Relaxed structures from a DFT study of Mn at the coincidence interface of Ru(0001) with β-Si3N4(0001)

They can include metastable forms and reference structures, such as a clean host or a free molecule. Learned potentials proposed many of the starting structures, and made any amorphous part.

A slab (MnN96Ru150Si72, net moment 3 μB), relaxed in r2SCAN with the first 67 atoms held:
319
Lattice="13.5215 0 0 -6.7608 11.71 0 0 0 35.77" pbc="T T F"
N 11.282 1.07 15.294
N 2.063 1.39 15.295
N 6.953 1.432 15.294
N 4.525 4.998 15.295
N 0.169 5.326 15.295
N 8.827 5.316 15.28
N -2.257 8.893 15.28
N 2.044 9.211 15.294
N 6.948 9.215 15.28
Si 5.221 1.648 15.429
Si -1.186 2.462 15.429
Si 9.543 3.704 15.356
Si -1.563 5.524 15.421
Si 5.563 6.399 15.421
Si 2.723 7.604 15.429
Si 5.194 9.401 15.356
Si -1.219 10.318 15.356
Si -4.003 11.5 15.421
N 4.496 0.027 15.486
N -2.228 3.9 15.486
N 4.488 7.787 15.486
N 9.013 0.001 16.692
Si 10.805 0.17 16.692
Si 7.971 1.469 16.692
N 8.974 2.833 16.679
N 2.252 3.904 16.69
Si 8.375 6.158 16.708
N -4.508 7.808 16.66
Si -2.761 8.08 16.708
Si 7.904 9.185 16.708
Si 1.502 10.075 16.692
N -0.181 10.261 16.679
N 4.724 10.329 16.679
Si 1.597 2.174 16.758
N -0.166 2.264 16.848
N 4.882 2.631 16.848
Si 4.079 4.202 16.758
Si 1.082 5.337 16.758
N 2.041 6.818 16.848
N -2.109 6.414 16.856
N 6.606 6.427 16.856
N -4.501 10.583 16.856
Ru -3.128 5.488 18.645
Ru 6.313 7.772 18.645
Ru -3.189 10.163 18.645
Ru 2.24 0.791 18.666
Ru -0.457 0.888 18.69
Ru 6.22 3.066 18.69
Ru 9.002 3.11 18.708
Ru 4.955 5.45 18.666
Ru 7.588 5.405 18.734
Ru -0.438 5.472 18.666
Ru -1.716 7.775 18.734
Ru 0.995 7.76 18.69
Ru -0.434 10.147 18.708
Ru -5.877 10.243 18.734
Ru 4.95 10.166 18.708
Ru 4.944 0.763 18.763
Ru 3.578 3.05 18.85
Ru -1.814 3.144 18.763
Ru 0.849 3.183 18.85
Ru 2.329 5.48 18.85
Ru -4.508 7.808 18.815
Ru 3.627 7.806 18.763
Ru 7.614 0.785 18.866
Ru 10.392 0.82 18.866
Ru 2.272 10.108 18.866
Mn 6.857 4.072 6.373
N -2.262 3.918 6.508
N 4.507 7.748 6.511
N -2.23 11.708 6.512
N 11.261 1.077 6.692
N 2.089 1.437 6.697
N 6.909 1.785 6.737
Si 9.463 3.728 6.698
N 0.211 5.337 6.711
Si 5.577 6.284 6.718
N -2.264 8.85 6.684
N 2.038 9.2 6.705
N 6.957 9.213 6.694
N 4.854 4.751 6.763
N 8.57 5.155 6.767
Si 2.813 0.031 6.947
Si 12.071 2.44 6.936
Si 5.369 9.208 6.932
Si -1.443 10.197 6.937
Si 5.331 1.463 7.004
Si -1.374 5.327 6.958
Si 2.84 7.832 6.96
N 8.978 0.01 8.02
Si 10.754 0.192 8.025
Si 1.548 2.303 8.043
N 2.275 3.917 8.045
N 9.021 7.79 8.041
Si -2.757 7.976 8.042
Si 7.967 9.21 8.035
Si 1.542 10.092 8.038
Si 7.985 1.465 8.073
N -0.226 2.519 8.14
Si 4.026 4.076 8.091
Si 1.219 5.331 8.054
Si 8.282 6.195 8.089
N -2.088 6.325 8.148
N 4.677 10.238 8.124
N -0.24 10.36 8.129
N -4.461 10.643 8.144
N 4.622 2.396 8.226
N 9.086 2.821 8.174
N 6.537 6.455 8.194
N 2.334 6.724 8.158
N 11.294 0.994 9.554
N 1.975 1.427 9.567
N 6.986 1.466 9.571
Si -1.213 2.442 9.612
Si 9.514 3.728 9.584
N -2.235 3.895 9.558
N 4.532 4.915 9.58
N 8.766 5.329 9.573
N 0.248 5.381 9.572
Si -1.515 5.515 9.62
Si 5.54 6.375 9.603
Si 2.74 7.635 9.624
N 4.502 7.823 9.565
N -2.22 8.799 9.553
N 1.971 9.231 9.561
N 7.006 9.287 9.557
Si 5.243 9.437 9.599
Si -1.225 10.252 9.609
Si -4.044 11.537 9.62
N -2.266 11.693 9.568
Si 5.226 1.6 9.667
N 9.012 0.001 11.002
Si 10.771 0.186 10.997
Si 7.98 1.435 11.005
Si 1.532 2.29 11.009
N -0.228 2.459 11.045
N 9.014 2.87 11.023
N 2.251 3.903 11.013
Si 4.005 4.095 11.019
Si 1.215 5.334 11.011
Si 8.291 6.192 11.001
N -2.021 6.373 11.044
N 6.528 6.371 11.048
N 2.25 6.771 11.05
N 9.013 7.806 10.995
Si -2.754 7.984 10.995
Si 7.974 9.232 10.995
Si 1.534 10.097 11
N -0.23 10.275 11.024
N 4.737 10.283 11.024
N -4.516 10.674 11.046
N 4.729 2.474 11.072
N 11.286 1.031 12.445
N 8.771 5.327 12.444
N -2.24 8.837 12.436
N 2.007 9.227 12.446
N 6.985 9.257 12.438
N 4.503 0.002 12.499
N 2.01 1.421 12.456
N 6.985 1.456 12.451
Si 5.224 1.618 12.515
Si -1.213 2.474 12.496
Si 9.511 3.719 12.463
N -2.251 3.905 12.497
N 4.521 4.938 12.461
N 0.224 5.355 12.456
Si -1.536 5.518 12.496
Si 5.548 6.379 12.494
Si 2.748 7.62 12.5
N 4.505 7.805 12.5
Si 5.222 9.42 12.464
Si -1.218 10.282 12.467
Si -4.015 11.526 12.496
N 9.014 0.001 13.912
Si 10.777 0.182 13.879
Si 7.978 1.438 13.883
Si 1.536 2.286 13.893
N -0.22 2.462 13.941
N 4.735 2.486 13.95
N 9.02 2.868 13.894
N 2.251 3.904 13.92
Si 4.009 4.096 13.897
Si 1.208 5.333 13.894
Si 8.295 6.195 13.873
N -2.03 6.381 13.939
N 6.538 6.376 13.941
N 2.24 6.766 13.943
N -4.509 7.808 13.893
Si -2.754 7.992 13.871
Si 7.974 9.234 13.871
Si 1.529 10.094 13.881
N -0.233 10.281 13.893
N 4.733 10.274 13.893
N -4.512 10.667 13.939
Ru 0.914 1.539 20.807
Ru 3.59 1.502 20.829
Ru 6.286 1.566 20.815
Ru 11.733 1.576 20.816
Ru -0.495 3.942 20.829
Ru 4.968 3.925 20.808
Ru 7.649 3.887 20.795
Ru 10.34 3.92 20.769
Ru 0.873 6.242 20.806
Ru 9.008 6.202 20.79
Ru 3.66 6.261 20.828
Ru -3.118 8.603 20.791
Ru -0.434 8.584 20.795
Ru 2.259 8.563 20.817
Ru 4.985 8.6 20.769
Ru 7.627 8.61 20.791
Ru -1.807 10.896 20.767
Ru 6.304 10.945 20.794
Ru 8.99 1.58 20.888
Ru 2.252 3.902 20.854
Ru -1.828 6.235 20.871
Ru 6.312 6.271 20.871
Ru -4.489 10.912 20.87
Ru 0.894 10.898 20.888
Ru 3.634 10.937 20.889
Ru 2.248 0.774 22.944
Ru 0.883 3.119 22.949
Ru 3.617 3.111 22.948
Ru -0.456 5.472 22.944
Ru 2.256 5.483 22.948
Ru 4.963 5.466 22.944
Ru 7.664 5.462 22.939
Ru 10.348 5.46 22.946
Ru -1.802 7.812 22.94
Ru 6.311 7.825 22.947
Ru -3.144 10.141 22.947
Ru 7.656 10.15 22.94
Ru 4.962 0.765 22.965
Ru 7.645 0.777 22.958
Ru 10.369 0.797 22.958
Ru 13.065 0.785 22.954
Ru 6.306 3.119 22.953
Ru 9.012 3.145 22.954
Ru 11.701 3.129 22.964
Ru -4.509 7.808 22.959
Ru 0.906 7.81 22.953
Ru 3.616 7.82 22.965
Ru -0.471 10.139 22.954
Ru 2.265 10.141 22.957
Ru 4.976 10.141 22.955
Ru 0.903 1.563 25.111
Ru 3.601 1.561 25.109
Ru 6.306 1.564 25.114
Ru 9.011 1.562 25.114
Ru 11.721 1.561 25.115
Ru -0.451 3.905 25.109
Ru 2.252 3.903 25.088
Ru 4.953 3.904 25.111
Ru 7.658 3.905 25.107
Ru 10.361 3.907 25.112
Ru -1.807 6.245 25.115
Ru 0.899 6.241 25.111
Ru 3.605 6.242 25.11
Ru 6.31 6.247 25.114
Ru 9.01 6.244 25.103
Ru -3.155 8.585 25.102
Ru -0.453 8.584 25.107
Ru 2.25 8.581 25.114
Ru 4.96 8.589 25.113
Ru 7.661 8.589 25.102
Ru -4.507 10.925 25.116
Ru -1.806 10.924 25.113
Ru 0.901 10.926 25.115
Ru 3.604 10.929 25.115
Ru 6.311 10.929 25.109
Ru -0.45 0.779 27.248
Ru 2.252 0.779 27.237
Ru 4.955 0.777 27.25
Ru 7.66 0.779 27.24
Ru 10.364 0.779 27.24
Ru 0.899 3.121 27.241
Ru 3.603 3.12 27.241
Ru 6.307 3.122 27.248
Ru 9.011 3.122 27.241
Ru -0.453 5.462 27.237
Ru 2.252 5.463 27.24
Ru 4.956 5.463 27.236
Ru 7.662 5.464 27.239
Ru 10.362 5.465 27.242
Ru -1.807 7.805 27.24
Ru 0.898 7.803 27.249
Ru 6.311 7.806 27.242
Ru -3.157 10.143 27.242
Ru -0.452 10.144 27.241
Ru 2.252 10.146 27.241
Ru 4.958 10.148 27.241
Ru 7.661 10.144 27.24
Ru 11.716 3.122 27.251
Ru 3.606 7.804 27.251
Ru 9.012 7.804 27.253
Ru 0.899 1.563 29.289
Ru 3.604 1.558 29.288
Ru 6.309 1.561 29.288
Ru 9.012 1.559 29.288
Ru 11.718 1.558 29.288
Ru -0.453 3.9 29.288
Ru 2.253 3.901 29.28
Ru 4.953 3.899 29.288
Ru 7.661 3.902 29.287
Ru 10.363 3.903 29.287
Ru -1.804 6.243 29.293
Ru 0.903 6.242 29.288
Ru 3.604 6.244 29.288
Ru 6.307 6.243 29.293
Ru 9.012 6.243 29.29
Ru -3.157 8.585 29.29
Ru -0.454 8.586 29.288
Ru 2.25 8.582 29.288
Ru 4.959 8.586 29.288
Ru 7.66 8.585 29.29
Ru -4.51 10.929 29.294
Ru -1.806 10.925 29.288
Ru 0.901 10.928 29.288
Ru 3.603 10.928 29.289
Ru 6.31 10.925 29.287

A slab (MnN96Ru150Si72, net moment 3 μB), relaxed in r2SCAN with the first 67 atoms held:
319
Lattice="13.5215 0 0 -6.7608 11.71 0 0 0 35.77" pbc="T T F"
N 11.282 1.07 15.294
N 2.063 1.39 15.295
N 6.953 1.432 15.294
N 4.525 4.998 15.295
N 0.169 5.326 15.295
N 8.827 5.316 15.28
N -2.257 8.893 15.28
N 2.044 9.211 15.294
N 6.948 9.215 15.28
Si 5.221 1.648 15.429
Si -1.186 2.462 15.429
Si 9.543 3.704 15.356
Si -1.563 5.524 15.421
Si 5.563 6.399 15.421
Si 2.723 7.604 15.429
Si 5.194 9.401 15.356
Si -1.219 10.318 15.356
Si -4.003 11.5 15.421
N 4.496 0.027 15.486
N -2.228 3.9 15.486
N 4.488 7.787 15.486
N 9.013 0.001 16.692
Si 10.805 0.17 16.692
Si 7.971 1.469 16.692
N 8.974 2.833 16.679
N 2.252 3.904 16.69
Si 8.375 6.158 16.708
N -4.508 7.808 16.66
Si -2.761 8.08 16.708
Si 7.904 9.185 16.708
Si 1.502 10.075 16.692
N -0.181 10.261 16.679
N 4.724 10.329 16.679
Si 1.597 2.174 16.758
N -0.166 2.264 16.848
N 4.882 2.631 16.848
Si 4.079 4.202 16.758
Si 1.082 5.337 16.758
N 2.041 6.818 16.848
N -2.109 6.414 16.856
N 6.606 6.427 16.856
N -4.501 10.583 16.856
Ru -3.128 5.488 18.645
Ru 6.313 7.772 18.645
Ru -3.189 10.163 18.645
Ru 2.24 0.791 18.666
Ru -0.457 0.888 18.69
Ru 6.22 3.066 18.69
Ru 9.002 3.11 18.708
Ru 4.955 5.45 18.666
Ru 7.588 5.405 18.734
Ru -0.438 5.472 18.666
Ru -1.716 7.775 18.734
Ru 0.995 7.76 18.69
Ru -0.434 10.147 18.708
Ru -5.877 10.243 18.734
Ru 4.95 10.166 18.708
Ru 4.944 0.763 18.763
Ru 3.578 3.05 18.85
Ru -1.814 3.144 18.763
Ru 0.849 3.183 18.85
Ru 2.329 5.48 18.85
Ru -4.508 7.808 18.815
Ru 3.627 7.806 18.763
Ru 7.614 0.785 18.866
Ru 10.392 0.82 18.866
Ru 2.272 10.108 18.866
Mn 6.845 3.736 6.378
N 4.52 0.004 6.507
N 11.218 3.935 6.511
N 4.489 7.785 6.513
N 11.26 1.084 6.7
N 2.06 1.425 6.699
Si 5.253 1.653 6.709
Si 9.412 3.737 6.705
N 4.846 4.832 6.743
N 0.19 5.345 6.711
N -2.246 8.859 6.699
N 2.034 9.244 6.69
N 6.957 9.185 6.685
N 6.934 1.711 6.773
N 8.442 5.128 6.753
Si 2.835 0.041 6.936
Si 12.049 2.46 6.944
Si 2.789 7.86 6.949
Si 5.378 9.259 6.936
Si -1.462 10.238 6.948
Si -1.396 5.335 6.96
Si 5.357 6.359 7.004
N 8.995 0.003 8.049
Si 10.752 0.209 8.039
Si 1.546 2.304 8.034
N 2.277 3.93 8.029
Si 1.207 5.33 8.047
N 9.013 7.782 8.029
Si -2.755 7.989 8.042
Si 7.979 9.219 8.031
Si 1.524 10.109 8.046
Si 7.98 1.44 8.093
N -0.235 2.543 8.139
Si 4.032 4.062 8.083
Si 8.274 6.186 8.079
N 2.33 6.738 8.144
N 4.685 10.253 8.134
N -0.241 10.358 8.138
N -4.469 10.648 8.136
N 4.657 2.432 8.189
N 9.08 2.821 8.183
N -2.105 6.328 8.155
N 6.521 6.509 8.222
N 11.298 1.003 9.564
N 1.97 1.434 9.562
N 6.988 1.454 9.579
Si 5.229 1.608 9.601
Si -1.212 2.453 9.616
Si 9.509 3.725 9.589
N -2.239 3.902 9.565
N 4.535 4.927 9.579
N 8.748 5.329 9.567
N 0.247 5.389 9.569
Si -1.519 5.521 9.622
Si 2.728 7.645 9.626
N 4.497 7.826 9.568
N -2.227 8.806 9.558
N 1.968 9.233 9.56
N 7.007 9.287 9.553
Si 5.25 9.445 9.605
Si -1.23 10.266 9.606
Si -4.043 11.542 9.61
N -2.275 11.699 9.559
Si 5.53 6.384 9.665
N 9.012 0.003 11.01
Si 10.768 0.192 11.002
Si 7.972 1.435 11.008
Si 1.534 2.292 11.006
N -0.226 2.467 11.047
N 4.737 2.47 11.047
N 9.012 2.871 11.028
N 2.253 3.906 11.008
Si 4.01 4.082 11.014
Si 1.215 5.333 11.009
Si 8.302 6.197 11.004
N -2.024 6.377 11.047
N 2.25 6.773 11.047
N -4.509 7.81 10.993
Si -2.752 7.99 10.996
Si 7.977 9.239 10.994
Si 1.529 10.102 11.002
N -0.233 10.276 11.025
N 4.737 10.285 11.027
N -4.521 10.68 11.042
N 6.535 6.378 11.069
N 11.288 1.033 12.448
N 8.775 5.329 12.443
N -2.241 8.839 12.438
N 2.006 9.227 12.446
N 6.985 9.257 12.437
N 4.502 0.003 12.498
N 2.01 1.424 12.454
N 6.983 1.457 12.453
Si 5.222 1.621 12.497
Si -1.211 2.476 12.498
Si 9.513 3.718 12.465
N -2.25 3.907 12.5
N 4.524 4.934 12.459
N 0.225 5.356 12.455
Si -1.536 5.519 12.497
Si 5.545 6.376 12.511
Si 2.745 7.621 12.501
N 4.505 7.804 12.499
Si 5.224 9.421 12.467
Si -1.22 10.286 12.466
Si -4.014 11.528 12.492
N 9.013 0.001 13.914
Si 10.776 0.183 13.881
Si 7.976 1.439 13.883
Si 1.537 2.286 13.892
N -0.219 2.463 13.942
N 4.735 2.484 13.943
N 9.019 2.868 13.895
N 2.252 3.904 13.919
Si 4.01 4.092 13.896
Si 1.209 5.332 13.893
Si 8.299 6.197 13.874
N -2.03 6.382 13.94
N 6.54 6.376 13.946
N 2.24 6.766 13.942
N -4.509 7.809 13.893
Si -2.753 7.994 13.871
Si 7.975 9.237 13.871
Si 1.527 10.095 13.881
N -0.233 10.282 13.893
N 4.732 10.274 13.893
N -4.513 10.668 13.937
Ru 0.914 1.538 20.807
Ru 3.59 1.502 20.829
Ru 6.286 1.565 20.815
Ru 11.733 1.576 20.816
Ru -0.495 3.942 20.829
Ru 4.968 3.925 20.808
Ru 7.649 3.887 20.795
Ru 10.34 3.92 20.769
Ru 0.873 6.242 20.806
Ru 9.008 6.202 20.79
Ru 3.66 6.261 20.828
Ru -3.118 8.603 20.791
Ru -0.434 8.584 20.795
Ru 2.259 8.562 20.817
Ru 4.985 8.6 20.769
Ru 7.627 8.61 20.791
Ru -1.807 10.896 20.767
Ru 6.304 10.945 20.794
Ru 8.99 1.58 20.888
Ru 2.252 3.902 20.854
Ru -1.828 6.235 20.871
Ru 6.312 6.271 20.871
Ru -4.489 10.912 20.87
Ru 0.894 10.898 20.888
Ru 3.634 10.937 20.889
Ru 2.248 0.774 22.945
Ru 0.883 3.118 22.949
Ru 3.617 3.111 22.948
Ru -0.456 5.472 22.944
Ru 2.256 5.483 22.948
Ru 4.963 5.466 22.944
Ru 7.664 5.462 22.939
Ru 10.348 5.46 22.947
Ru -1.802 7.812 22.94
Ru 6.311 7.825 22.947
Ru -3.144 10.14 22.947
Ru 7.656 10.149 22.94
Ru 4.962 0.765 22.965
Ru 7.645 0.777 22.958
Ru 10.369 0.796 22.958
Ru 13.065 0.784 22.954
Ru 6.306 3.118 22.953
Ru 9.012 3.145 22.954
Ru 11.701 3.128 22.964
Ru 0.906 7.809 22.953
Ru 3.616 7.819 22.965
Ru 9.013 7.807 22.959
Ru -0.471 10.138 22.954
Ru 2.265 10.141 22.957
Ru 4.976 10.14 22.955
Ru 0.903 1.562 25.111
Ru 3.601 1.56 25.109
Ru 6.306 1.563 25.115
Ru 9.011 1.561 25.114
Ru 11.721 1.561 25.116
Ru -0.451 3.904 25.109
Ru 2.252 3.902 25.088
Ru 4.954 3.904 25.111
Ru 7.658 3.904 25.107
Ru 10.361 3.906 25.112
Ru -1.807 6.244 25.115
Ru 0.899 6.24 25.111
Ru 3.606 6.241 25.11
Ru 6.31 6.247 25.114
Ru 9.01 6.243 25.103
Ru -3.155 8.585 25.102
Ru -0.453 8.584 25.107
Ru 2.25 8.58 25.114
Ru 4.96 8.588 25.113
Ru 7.661 8.588 25.102
Ru -4.507 10.924 25.116
Ru -1.806 10.923 25.113
Ru 0.901 10.926 25.115
Ru 3.605 10.928 25.116
Ru 6.311 10.928 25.109
Ru -0.449 0.778 27.248
Ru 2.252 0.779 27.237
Ru 4.955 0.777 27.25
Ru 7.661 0.778 27.24
Ru 10.364 0.778 27.241
Ru 0.899 3.121 27.241
Ru 3.604 3.119 27.241
Ru 6.307 3.122 27.248
Ru 9.011 3.122 27.241
Ru -0.453 5.461 27.237
Ru 2.252 5.462 27.24
Ru 4.956 5.462 27.236
Ru 7.662 5.463 27.239
Ru 10.362 5.464 27.242
Ru -1.807 7.805 27.24
Ru 0.898 7.802 27.249
Ru 6.311 7.805 27.242
Ru -3.157 10.143 27.242
Ru -0.452 10.143 27.241
Ru 2.252 10.145 27.242
Ru 4.958 10.147 27.241
Ru 7.661 10.143 27.24
Ru 11.716 3.122 27.251
Ru 3.606 7.803 27.251
Ru 9.013 7.804 27.253
Ru 0.899 1.562 29.289
Ru 3.604 1.557 29.288
Ru 6.309 1.56 29.288
Ru 9.012 1.558 29.288
Ru 11.718 1.557 29.288
Ru -0.453 3.9 29.288
Ru 2.253 3.9 29.281
Ru 4.953 3.898 29.288
Ru 7.662 3.901 29.287
Ru 10.363 3.902 29.288
Ru -1.804 6.242 29.293
Ru 0.903 6.241 29.288
Ru 3.604 6.243 29.288
Ru 6.307 6.242 29.293
Ru 9.012 6.242 29.29
Ru -3.156 8.584 29.29
Ru -0.454 8.585 29.288
Ru 2.25 8.582 29.288
Ru 4.959 8.585 29.288
Ru 7.66 8.584 29.29
Ru -4.509 10.928 29.294
Ru -1.806 10.924 29.288
Ru 0.901 10.927 29.288
Ru 3.603 10.928 29.289
Ru 6.31 10.924 29.287

A slab (MnN96Ru150Si72, net moment 3.9 μB), relaxed in r2SCAN with the first 67 atoms held:
319
Lattice="13.5215 0 0 -6.7608 11.71 0 0 0 35.77" pbc="T T F"
N 11.282 1.07 15.294
N 2.063 1.39 15.295
N 6.953 1.432 15.294
N 4.525 4.998 15.295
N 0.169 5.326 15.295
N 8.827 5.316 15.28
N -2.257 8.893 15.28
N 2.044 9.211 15.294
N 6.948 9.215 15.28
Si 5.221 1.648 15.429
Si -1.186 2.462 15.429
Si 9.543 3.704 15.356
Si -1.563 5.524 15.421
Si 5.563 6.399 15.421
Si 2.723 7.604 15.429
Si 5.194 9.401 15.356
Si -1.219 10.318 15.356
Si -4.003 11.5 15.421
N 4.496 0.027 15.486
N -2.228 3.9 15.486
N 4.488 7.787 15.486
N 9.013 0.001 16.692
Si 10.805 0.17 16.692
Si 7.971 1.469 16.692
N 8.974 2.833 16.679
N 2.252 3.904 16.69
Si 8.375 6.158 16.708
N -4.508 7.808 16.66
Si -2.761 8.08 16.708
Si 7.904 9.185 16.708
Si 1.502 10.075 16.692
N -0.181 10.261 16.679
N 4.724 10.329 16.679
Si 1.597 2.174 16.758
N -0.166 2.264 16.848
N 4.882 2.631 16.848
Si 4.079 4.202 16.758
Si 1.082 5.337 16.758
N 2.041 6.818 16.848
N -2.109 6.414 16.856
N 6.606 6.427 16.856
N -4.501 10.583 16.856
Ru -3.128 5.488 18.645
Ru 6.313 7.772 18.645
Ru -3.189 10.163 18.645
Ru 2.24 0.791 18.666
Ru -0.457 0.888 18.69
Ru 6.22 3.066 18.69
Ru 9.002 3.11 18.708
Ru 4.955 5.45 18.666
Ru 7.588 5.405 18.734
Ru -0.438 5.472 18.666
Ru -1.716 7.775 18.734
Ru 0.995 7.76 18.69
Ru -0.434 10.147 18.708
Ru -5.877 10.243 18.734
Ru 4.95 10.166 18.708
Ru 4.944 0.763 18.763
Ru 3.578 3.05 18.85
Ru -1.814 3.144 18.763
Ru 0.849 3.183 18.85
Ru 2.329 5.48 18.85
Ru -4.508 7.808 18.815
Ru 3.627 7.806 18.763
Ru 7.614 0.785 18.866
Ru 10.392 0.82 18.866
Ru 2.272 10.108 18.866
N 4.504 0.002 6.498
N -2.253 3.906 6.498
N 4.506 7.806 6.498
N 11.256 1.063 6.699
N 2.05 1.436 6.705
N 6.972 1.412 6.699
N 4.491 4.963 6.705
N 0.216 5.314 6.705
N 8.81 5.338 6.694
N -2.268 8.867 6.694
N 2.051 9.238 6.699
N 6.976 9.219 6.693
Si 2.809 0.046 6.944
Si 5.39 1.449 6.944
Si 12.079 2.415 6.944
Si 9.57 3.949 6.932
Si -1.367 5.352 6.944
Si 5.316 6.315 6.944
Si 2.81 7.849 6.944
Si 5.393 9.255 6.932
Si -1.444 10.22 6.933
Si 10.762 0.187 8.048
Si 7.977 1.423 8.048
Si 8.298 6.202 8.045
Si -2.76 7.992 8.045
Si 7.98 9.23 8.045
Si 1.539 10.103 8.048
N 9.013 0.001 8.077
Si 1.538 2.298 8.057
N 9.06 2.851 8.139
N 2.252 3.905 8.087
Si 4.001 4.089 8.057
Si 1.219 5.327 8.057
N 6.522 6.423 8.15
N -4.508 7.808 8.072
N 4.697 10.246 8.139
N -0.239 10.326 8.139
N -4.462 10.658 8.15
N 4.696 2.439 8.153
N -0.238 2.521 8.153
N -2.064 6.342 8.15
N 2.3 6.753 8.153
N 4.505 0.001 9.552
N 11.295 1.003 9.568
N 1.978 1.428 9.575
N 7.005 1.476 9.568
Si 5.247 1.623 9.622
Si -1.221 2.451 9.622
Si 9.491 3.737 9.605
N -2.255 3.905 9.552
N 4.534 4.905 9.575
N 8.738 5.332 9.562
N 0.245 5.381 9.575
Si -1.512 5.526 9.62
Si 5.539 6.354 9.62
Si 2.731 7.639 9.622
N 4.506 7.807 9.552
N -2.227 8.808 9.562
N 1.979 9.234 9.568
N 7.006 9.284 9.562
Si 5.249 9.43 9.605
Si -1.222 10.257 9.605
Si -4.031 11.544 9.62
N 9.013 0.001 11.018
Si 10.769 0.186 11.004
Si 7.976 1.429 11.004
Si 1.534 2.293 11.013
N -0.229 2.471 11.049
N 4.735 2.473 11.049
N 9.012 2.867 11.026
N 2.252 3.905 11.024
Si 4.007 4.088 11.013
Si 1.216 5.333 11.013
Si 8.294 6.198 10.998
N -2.025 6.376 11.046
N 6.531 6.373 11.046
N 2.251 6.77 11.049
N -4.508 7.808 11.004
Si -2.754 7.99 10.998
Si 7.979 9.236 10.998
Si 1.534 10.099 11.004
N -0.229 10.277 11.026
N 4.735 10.279 11.026
N -4.51 10.675 11.046
N 11.29 1.031 12.449
N 6.984 1.458 12.449
N 8.77 5.327 12.44
N -2.238 8.838 12.44
N 2.006 9.225 12.449
N 6.986 9.259 12.44
N 4.503 0.003 12.497
N 2.009 1.421 12.458
Si 5.223 1.619 12.5
Si -1.212 2.475 12.5
Si 9.512 3.72 12.466
N -2.252 3.906 12.496
N 4.525 4.935 12.458
N 0.224 5.358 12.458
Si -1.535 5.52 12.496
Si 5.545 6.377 12.496
Si 2.747 7.62 12.5
N 4.506 7.804 12.497
Si 5.224 9.419 12.466
Si -1.218 10.284 12.466
Si -4.014 11.527 12.496
N 9.013 0.001 13.915
Si 10.776 0.182 13.882
Si 7.975 1.437 13.882
Si 1.538 2.287 13.895
N -0.219 2.465 13.943
N 4.735 2.484 13.943
N 9.019 2.868 13.893
N 2.252 3.905 13.922
Si 4.011 4.094 13.894
Si 1.209 5.333 13.894
Si 8.296 6.196 13.872
N -2.031 6.381 13.939
N 6.539 6.376 13.939
N 2.241 6.765 13.943
N -4.508 7.808 13.894
Si -2.753 7.993 13.872
Si 7.975 9.235 13.872
Si 1.528 10.094 13.882
N -0.233 10.283 13.894
N 4.732 10.273 13.893
N -4.511 10.667 13.939
Ru 0.914 1.539 20.809
Ru 3.59 1.503 20.829
Ru 6.286 1.566 20.815
Ru 11.733 1.576 20.817
Ru -0.495 3.943 20.829
Ru 4.968 3.925 20.808
Ru 7.648 3.888 20.796
Ru 10.339 3.92 20.768
Ru 0.873 6.242 20.806
Ru 9.008 6.203 20.79
Ru 3.661 6.261 20.828
Ru -3.118 8.603 20.791
Ru -0.434 8.584 20.795
Ru 2.259 8.562 20.817
Ru 4.985 8.6 20.77
Ru 7.626 8.61 20.791
Ru -1.807 10.896 20.767
Ru 6.304 10.945 20.795
Ru 8.991 1.581 20.888
Ru 2.252 3.901 20.854
Ru -1.828 6.235 20.87
Ru 6.312 6.27 20.872
Ru -4.49 10.912 20.87
Ru 0.893 10.898 20.888
Ru 3.634 10.937 20.889
Ru 2.247 0.774 22.945
Ru 0.882 3.117 22.95
Ru 3.617 3.111 22.948
Ru -0.457 5.473 22.944
Ru 2.255 5.483 22.947
Ru 4.963 5.466 22.944
Ru 7.665 5.462 22.94
Ru 10.349 5.46 22.945
Ru -1.802 7.811 22.94
Ru 6.312 7.825 22.947
Ru -3.143 10.14 22.946
Ru 7.655 10.151 22.942
Ru 4.962 0.765 22.964
Ru 7.645 0.777 22.957
Ru 10.37 0.796 22.959
Ru 13.065 0.784 22.957
Ru 6.306 3.118 22.953
Ru 9.012 3.144 22.953
Ru 11.702 3.128 22.965
Ru -4.509 7.807 22.958
Ru 0.906 7.809 22.953
Ru 3.615 7.82 22.964
Ru -0.472 10.139 22.954
Ru 2.264 10.14 22.957
Ru 4.976 10.142 22.956
Ru 0.903 1.562 25.12
Ru 3.602 1.56 25.11
Ru 6.306 1.563 25.114
Ru 9.01 1.561 25.114
Ru 11.721 1.56 25.124
Ru -0.451 3.904 25.106
Ru 2.253 3.902 25.089
Ru 4.953 3.904 25.111
Ru 7.658 3.904 25.107
Ru 10.36 3.906 25.112
Ru -1.807 6.245 25.115
Ru 0.899 6.241 25.111
Ru 3.606 6.241 25.109
Ru 6.31 6.246 25.114
Ru 9.009 6.243 25.102
Ru -3.154 8.584 25.102
Ru -0.453 8.584 25.107
Ru 2.25 8.579 25.114
Ru 4.96 8.586 25.114
Ru 7.661 8.586 25.103
Ru -4.507 10.924 25.113
Ru -1.806 10.922 25.112
Ru 0.9 10.925 25.115
Ru 3.604 10.928 25.113
Ru 6.311 10.928 25.119
Ru 2.26 0.773 27.228
Ru 7.659 0.777 27.241
Ru 10.357 0.772 27.232
Ru -1.804 3.13 27.241
Ru 0.898 3.13 27.232
Ru 3.604 3.119 27.239
Ru 6.307 3.121 27.25
Ru 9.01 3.121 27.239
Ru -0.453 5.465 27.242
Ru 2.253 5.464 27.241
Ru 4.955 5.462 27.238
Ru 7.663 5.463 27.241
Ru 10.361 5.466 27.243
Ru -1.807 7.804 27.244
Ru 6.311 7.804 27.24
Ru -5.851 10.139 27.23
Ru -3.155 10.141 27.248
Ru -0.452 10.144 27.245
Ru 2.249 10.143 27.247
Ru 4.949 10.144 27.232
Ru -0.45 0.778 27.257
Ru 4.957 0.776 27.251
Ru 0.898 7.801 27.253
Ru 3.605 7.801 27.252
Ru 9.013 7.801 27.253
Ru 0.941 1.585 29.302
Ru 3.601 1.557 29.289
Ru 6.309 1.56 29.29
Ru 9.015 1.557 29.29
Ru 11.676 1.58 29.3
Ru -0.453 3.906 29.294
Ru 2.252 3.896 29.281
Ru 4.955 3.898 29.287
Ru 7.66 3.901 29.286
Ru 10.364 3.899 29.288
Ru -1.805 6.24 29.297
Ru 0.905 6.24 29.292
Ru 3.604 6.242 29.291
Ru 6.307 6.238 29.292
Ru 9.012 6.242 29.292
Ru -3.158 8.581 29.294
Ru -0.454 8.586 29.291
Ru 2.251 8.578 29.291
Ru 4.962 8.586 29.29
Ru 7.657 8.585 29.291
Ru -4.504 10.927 29.3
Ru -1.806 10.924 29.291
Ru 0.901 10.927 29.292
Ru 3.598 10.926 29.296
Ru 6.31 10.873 29.302
Mn 13.069 0.771 31.289
